Relaxed crystal structures

LiCu3Tc2O6 (C2/m), relaxed in r2SCAN:
{"group": "C2/m", "cell": {"a": 5.224, "b": 9.043, "c": 6.056, "beta": 106.83}, "sites": [["Li", "2a", 0, 0, 0], ["Tc", "4g", 0, 0.3333, 0], ["Cu", "2d", 0.5, 0, 0.5], ["Cu", "4h", 0.5, 0.3285, 0.5], ["O", "4i", 0.406, 0, 0.1848], ["O", "8j", 0.3902, 0.3284, 0.1846]]}

CuOsO3 (C2/m), relaxed in r2SCAN:
{"group": "C2/m", "cell": {"a": 5.29, "b": 9.173, "c": 6.04, "beta": 107.53}, "sites": [["Os", "4g", 0, 0.337, 0], ["Cu", "4h", 0.5, 0.3146, 0.5], ["O", "4i", 0.4355, 0, 0.1729], ["O", "8j", 0.3748, 0.3116, 0.1855]]}

CuOsO3 (R-3), relaxed in r2SCAN:
{"group": "R-3", "cell": {"a": 5.207, "c": 13.965}, "sites": [["Cu", "6c", 0, 0, 0.3752], ["Os", "6c", 0, 0, 0.1603], ["O", "18f", 0.3223, 0.0221, 0.2432]]}

CuNiO2 (C2/m), relaxed in r2SCAN:
{"group": "C2/m", "cell": {"a": 5.503, "b": 2.814, "c": 5.553, "beta": 115.18}, "sites": [["Ni", "2a", 0, 0, 0], ["Cu", "2c", 0, 0, 0.5], ["O", "4i", 0.4027, 0, 0.2291]]}

CuNi2O3 (Cmcm), relaxed in r2SCAN:
{"group": "Cmcm", "cell": {"a": 2.85, "b": 5.296, "c": 14.854}, "sites": [["Cu", "4c", 0, 0.1362, 0.25], ["Ni", "8f", 0, 0.3298, 0.0809], ["O", "4a", 0, 0, 0], ["O", "8f", 0, 0.6448, 0.1581]]}

CuNi2O3 (C2/m), relaxed in r2SCAN:
{"group": "C2/m", "cell": {"a": 5.262, "b": 2.869, "c": 15.145, "beta": 103.91}, "sites": [["Ni", "4i", 0.3875, 0, 0.0816], ["Ni", "4i", 0.163, 0, 0.2452], ["Cu", "4i", 1.0368, 0, 0.4134], ["O", "2a", 0, 0, 0], ["O", "4i", 0.7757, 0, 0.1631], ["O", "4i", 0.5333, 0, 0.3228], ["O", "2d", 0.5, 0, 0.5]]}

Li2Cu2O3 (Immm), relaxed in r2SCAN:
{"group": "Immm", "cell": {"a": 3.674, "b": 2.806, "c": 14.616}, "sites": [["O", "2a", 0, 0, 0], ["Cu", "4j", 0.5, 0, 0.4074], ["O", "4i", 0, 0, 0.1828], ["Li", "4j", 0.5, 0, 0.2233]]}

Li4Cu2PdO5 (Pmmm), relaxed in r2SCAN:
{"group": "Pmmm", "cell": {"a": 3.714, "b": 2.869, "c": 11.945}, "sites": [["O", "1a", 0, 0, 0], ["Cu", "2r", 0, 0.5, 0.1123], ["O", "2q", 0, 0, 0.2211], ["Li", "2s", 0.5, 0, 0.267], ["Li", "2r", 0, 0.5, 0.3379], ["O", "2t", 0.5, 0.5, 0.3799], ["Pd", "1d", 0.5, 0, 0.5]]}

Cu2MgNi2O5 (C2/m), relaxed in r2SCAN:
{"group": "C2/m", "cell": {"a": 5.387, "b": 2.844, "c": 12.521, "beta": 97.09}, "sites": [["O", "2a", 0, 0, 0], ["Ni", "4i", 0.3575, 0, 0.096], ["O", "4i", 0.6967, 0, 0.1876], ["Cu", "4i", 0.2336, 0, 0.2978], ["O", "4i", 0.7927, 0, 0.4065], ["Mg", "2d", 0.5, 0, 0.5]]}

Li2Cu2O3 (C2/m), relaxed in r2SCAN:
{"group": "C2/m", "cell": {"a": 6.333, "b": 2.798, "c": 7.559, "beta": 90.18}, "sites": [["O", "2a", 0, 0, 0], ["Cu", "4i", 0.4102, 0, 0.1653], ["O", "4i", 0.846, 0, 0.3355], ["Li", "4i", 0.1451, 0, 0.4025]]}

Li4Cu2NiO5 (Pmmm), relaxed in r2SCAN:
{"group": "Pmmm", "cell": {"a": 3.72, "b": 2.79, "c": 11.734}, "sites": [["O", "1a", 0, 0, 0], ["Cu", "2r", 0, 0.5, 0.1157], ["O", "2q", 0, 0, 0.2284], ["Li", "2s", 0.5, 0, 0.2751], ["Li", "2r", 0, 0.5, 0.3478], ["O", "2t", 0.5, 0.5, 0.393], ["Ni", "1d", 0.5, 0, 0.5]]}

Li2Cu2O3 (Immm), relaxed in HSE06:
{"group": "Immm", "cell": {"a": 3.688, "b": 2.805, "c": 14.729}, "sites": [["O", "2a", 0, 0, 0], ["Cu", "4j", 0.5, 0, 0.4077], ["O", "4i", 0, 0, 0.1824], ["Li", "4j", 0.5, 0, 0.2258]]}
